Relaxed structures from a DFT study of these cases:
- Hf in place of one Rh atom in the top plane of the Rh(100) surface
- Hf in place of one Rh atom 1.8 Å below the Rh(100) surface
- Hf in place of one Rh atom 3.7 Å below the Rh(100) surface

They can include metastable forms, forms that only their symmetry keeps from distorting, and reference structures, such as a clean host or a free molecule. Many lattices were held, and may come from another functional. Learned potentials proposed many of the starting structures, and made any amorphous part.

A slab (1 Hf and 47 Rh atoms), relaxed in rev-vdW-DF2 with the first 16 atoms held:
48
Lattice="7.6136 0 0 0 7.6136 0 0 0 23" pbc="T T F"
Rh 1.903 0 5.5
Rh 5.71 0 5.5
Rh 0 1.903 5.5
Rh 3.807 1.903 5.5
Rh 1.903 3.807 5.5
Rh 5.71 3.807 5.5
Rh 0 5.71 5.5
Rh 3.807 5.71 5.5
Rh 0 0 7.403
Rh 3.807 0 7.403
Rh 1.903 1.903 7.403
Rh 5.71 1.903 7.403
Rh 0 3.807 7.403
Rh 3.807 3.807 7.403
Rh 1.903 5.71 7.403
Rh 5.71 5.71 7.403
Rh 1.903 0.002 9.301
Rh 5.71 0.005 9.294
Rh 3.812 1.903 9.294
Rh 7.609 1.904 9.294
Rh 1.903 3.806 9.301
Rh 5.71 3.802 9.294
Rh 3.808 5.71 9.301
Rh 7.612 5.71 9.301
Rh 1.903 1.903 11.18
Rh 5.71 1.904 11.225
Rh 0.005 3.811 11.217
Rh 3.802 3.811 11.217
Rh 1.903 5.71 11.23
Rh 5.71 5.71 11.18
Rh 0.005 7.609 11.217
Rh 3.802 7.609 11.217
Rh 0.008 1.903 13.102
Rh 3.799 1.903 13.102
Rh 5.71 3.814 13.102
Rh 5.71 7.606 13.102
Rh 1.903 3.817 13.15
Rh 0.01 5.71 13.15
Rh 3.797 5.71 13.15
Rh 1.903 7.603 13.151
Rh 3.827 0.02 14.963
Rh 7.594 0.02 14.963
Rh 1.903 1.903 14.954
Rh 5.71 1.903 14.969
Rh 3.827 3.787 14.963
Rh 7.593 3.787 14.963
Rh 5.71 5.71 14.955
Hf 1.904 5.71 15.155

A slab (1 Hf and 47 Rh atoms), relaxed in rev-vdW-DF2 with the first 16 atoms held:
48
Lattice="7.6136 0 0 0 7.6136 0 0 0 23" pbc="T T F"
Rh 1.903 0 5.5
Rh 5.71 0 5.5
Rh 0 1.903 5.5
Rh 3.807 1.903 5.5
Rh 1.903 3.807 5.5
Rh 5.71 3.807 5.5
Rh 0 5.71 5.5
Rh 3.807 5.71 5.5
Rh 0 0 7.403
Rh 3.807 0 7.403
Rh 1.903 1.903 7.403
Rh 5.71 1.903 7.403
Rh 0 3.807 7.403
Rh 3.807 3.807 7.403
Rh 1.903 5.71 7.403
Rh 5.71 5.71 7.403
Rh 5.709 -0.001 9.299
Rh 0 1.904 9.311
Rh 3.807 1.903 9.267
Rh 1.904 3.808 9.299
Rh 5.709 3.808 9.299
Rh 0 5.71 9.267
Rh 3.807 5.71 9.302
Rh 1.904 7.613 9.299
Rh 1.918 1.903 11.213
Rh 5.696 1.903 11.213
Rh 0 3.821 11.213
Rh 3.807 3.808 11.222
Rh 1.905 5.71 11.222
Rh 5.709 5.71 11.222
Rh 0 7.6 11.213
Rh 3.807 7.612 11.222
Rh 3.807 1.904 13.145
Rh 1.919 3.822 13.134
Rh 5.695 3.822 13.134
Rh 0 5.71 13.145
Rh 3.807 5.71 13.136
Rh 1.919 7.598 13.134
Rh 5.695 7.599 13.134
Hf 0 1.903 13.208
Rh 1.936 1.903 15.021
Rh 5.678 1.903 15.021
Rh 0 3.839 15.021
Rh 3.807 3.823 14.975
Rh 1.92 5.71 14.975
Rh 5.694 5.71 14.975
Rh 0 7.581 15.022
Rh 3.807 7.598 14.975

A slab (1 Hf and 47 Rh atoms), relaxed in rev-vdW-DF2 with the first 16 atoms held:
48
Lattice="7.6136 0 0 0 7.6136 0 0 0 23" pbc="T T F"
Rh 1.903 0 5.5
Rh 5.71 0 5.5
Rh 0 1.903 5.5
Rh 3.807 1.903 5.5
Rh 1.903 3.807 5.5
Rh 5.71 3.807 5.5
Rh 0 5.71 5.5
Rh 3.807 5.71 5.5
Rh 0 0 7.403
Rh 3.807 0 7.403
Rh 1.903 1.903 7.403
Rh 5.71 1.903 7.403
Rh 0 3.807 7.403
Rh 3.807 3.807 7.403
Rh 1.903 5.71 7.403
Rh 5.71 5.71 7.403
Rh 1.904 0 9.309
Rh 5.71 0 9.309
Rh 0 1.888 9.3
Rh 3.807 1.903 9.309
Rh 1.919 3.807 9.3
Rh 5.694 3.807 9.3
Rh 0 5.726 9.3
Rh 3.807 5.711 9.309
Rh 0 0 11.248
Rh 1.929 1.878 11.246
Rh 5.685 1.878 11.246
Hf 0 3.807 11.23
Rh 3.807 3.807 11.248
Rh 1.929 5.736 11.246
Rh 5.685 5.736 11.246
Rh 3.807 0 11.254
Rh 1.897 0 13.179
Rh 5.717 0 13.179
Rh 0 1.905 13.183
Rh 3.807 1.91 13.179
Rh 1.902 3.807 13.183
Rh 5.711 3.807 13.183
Rh 0 5.709 13.183
Rh 3.807 5.704 13.179
Rh 3.807 0 14.991
Rh 1.907 1.9 15.014
Rh 5.707 1.9 15.014
Rh 0 3.807 15.001
Rh 1.907 5.714 15.014
Rh 5.707 5.714 15.014
Rh 0 0 15.052
Rh 3.807 3.807 15.052
